Relaxed structures: ZrTi3Ge2

One point defect at a time was put into ZrTi3Ge2: Zr vacancy; N interstitial. The perfect cell has 30 atoms. Its lattice was held, and the atoms relaxed.

ZrTi3Ge2 (I4mm), relaxed in PBEsol:
{"group": "I4mm", "cell": {"a": 3.706, "c": 14.603}, "sites": [["Ge", "2a", 0, 0, 0.548], ["Ge", "2a", 0, 0, 0.8161], ["Ti", "2a", 0, 0, 0.3596], ["Ti", "4b", 0, 0.5, 0.1834], ["Zr", "2a", 0, 0, 0.0011]]}

A neutral Zr vacancy in ZrTi3Ge2 (I4mm), 30-atom cell, relaxed in r2SCAN:
{"group": "I4", "cell": {"a": 8.388, "c": 14.669}, "sites": [["Ge", "2a", 0, 0, 0.1801], ["Ge", "2a", 0, 0, 0.451], ["Ge", "8c", 0.0983, 0.7094, 0.9539], ["Ge", "8c", 0.1005, 0.7005, 0.6832], ["Ti", "2a", 0, 0, 0.642], ["Ti", "4b", 0, 0.5, 0.3163], ["Ti", "8c", 0.0997, 0.2013, 0.8168], ["Ti", "8c", 0.1015, 0.6981, 0.1426], ["Ti", "8c", 0.1042, 0.2001, 0.316], ["Zr", "8c", 0.0963, 0.6989, 0.4968]]}

A neutral Zr vacancy in ZrTi3Ge2 (I4mm), 30-atom cell, relaxed in PBEsol:
{"group": "I4", "cell": {"a": 8.287, "c": 14.603}, "sites": [["Ge", "2a", 0, 0, 0.1796], ["Ge", "2a", 0, 0, 0.4512], ["Ge", "8c", 0.0975, 0.714, 0.9548], ["Ge", "8c", 0.1006, 0.7003, 0.6832], ["Ti", "2a", 0, 0, 0.6399], ["Ti", "4b", 0, 0.5, 0.3172], ["Ti", "8c", 0.0988, 0.2009, 0.8162], ["Ti", "8c", 0.1016, 0.6979, 0.1415], ["Ti", "8c", 0.104, 0.2002, 0.3164], ["Zr", "8c", 0.0945, 0.6982, 0.4974]]}

A neutral N interstitial in ZrTi3Ge2 (I4mm), 30-atom cell, relaxed in r2SCAN:
31
Lattice="-7.5021 3.751 0 3.751 7.5021 0 1.8755 -5.6266 -7.3347" pbc="T T T"
Zr -1.859 -1.863 -7.303
Zr 1.859 -1.888 -7.303
Zr 1.876 1.876 -7.316
Zr -1.875 1.961 -7.312
Zr -1.876 5.541 -7.312
Ge 0.002 -3.771 -6.631
Ge -3.751 0 -6.608
Ge -0.002 0.02 -6.631
Ge 3.636 -0.03 -6.523
Ge 0.115 3.781 -6.523
Ti 0 -1.876 -4.655
Ti 3.741 1.792 -4.685
Ti 0.01 1.959 -4.685
Ti -5.648 -0.008 -4.634
Ti -1.854 0.008 -4.634
Ti 1.796 -0.021 -4.596
Ti -3.755 1.869 -4.618
Ti -1.876 3.751 -4.646
Ti 1.955 3.772 -4.596
Ti 0.004 5.633 -4.618
Ge -0.026 0.191 -2.775
Ge -3.725 7.311 -2.775
Ge 0.014 3.75 -2.692
Ge -3.765 3.752 -2.692
Ge 0 7.502 -2.699
Ti -5.747 1.873 -2.071
Ti -1.898 1.895 -2.068
Ti 1.876 1.876 -2.052
Ti -1.853 5.607 -2.068
Ti 1.996 5.629 -2.071
N -3.751 9.378 -1.207

A neutral N interstitial in ZrTi3Ge2 (I4mm), 30-atom cell, relaxed in PBEsol:
31
Lattice="-7.4118 3.7059 0 3.7059 7.4118 0 1.8529 -5.5588 -7.3016" pbc="T T T"
Zr 1.836 -1.865 -7.282
Zr -1.836 -1.841 -7.282
Zr -1.851 1.93 -7.288
Zr 1.853 1.853 -7.292
Zr -1.855 5.482 -7.288
Ge 0.002 -3.725 -6.598
Ge -3.706 0 -6.583
Ge -0.002 0.019 -6.598
Ge 3.602 -0.026 -6.505
Ge 0.104 3.732 -6.505
Ti 3.695 1.781 -4.661
Ti 0.011 1.925 -4.661
Ti 0 -1.853 -4.636
Ti -5.578 0.003 -4.613
Ti -1.834 -0.003 -4.613
Ti 1.785 -0.024 -4.579
Ti -3.697 1.845 -4.605
Ti -1.853 3.706 -4.63
Ti 1.921 3.73 -4.579
Ti -0.009 5.567 -4.605
Ge -0.023 0.168 -2.751
Ge -3.683 7.243 -2.751
Ge -3.715 3.709 -2.68
Ge 0.009 3.702 -2.68
Ge 0 7.412 -2.686
Ti -5.639 1.852 -2.044
Ti -1.873 1.871 -2.037
Ti 1.853 1.853 -2.026
Ti -1.832 5.541 -2.037
Ti 1.933 5.56 -2.044
N -3.706 9.265 -1.222
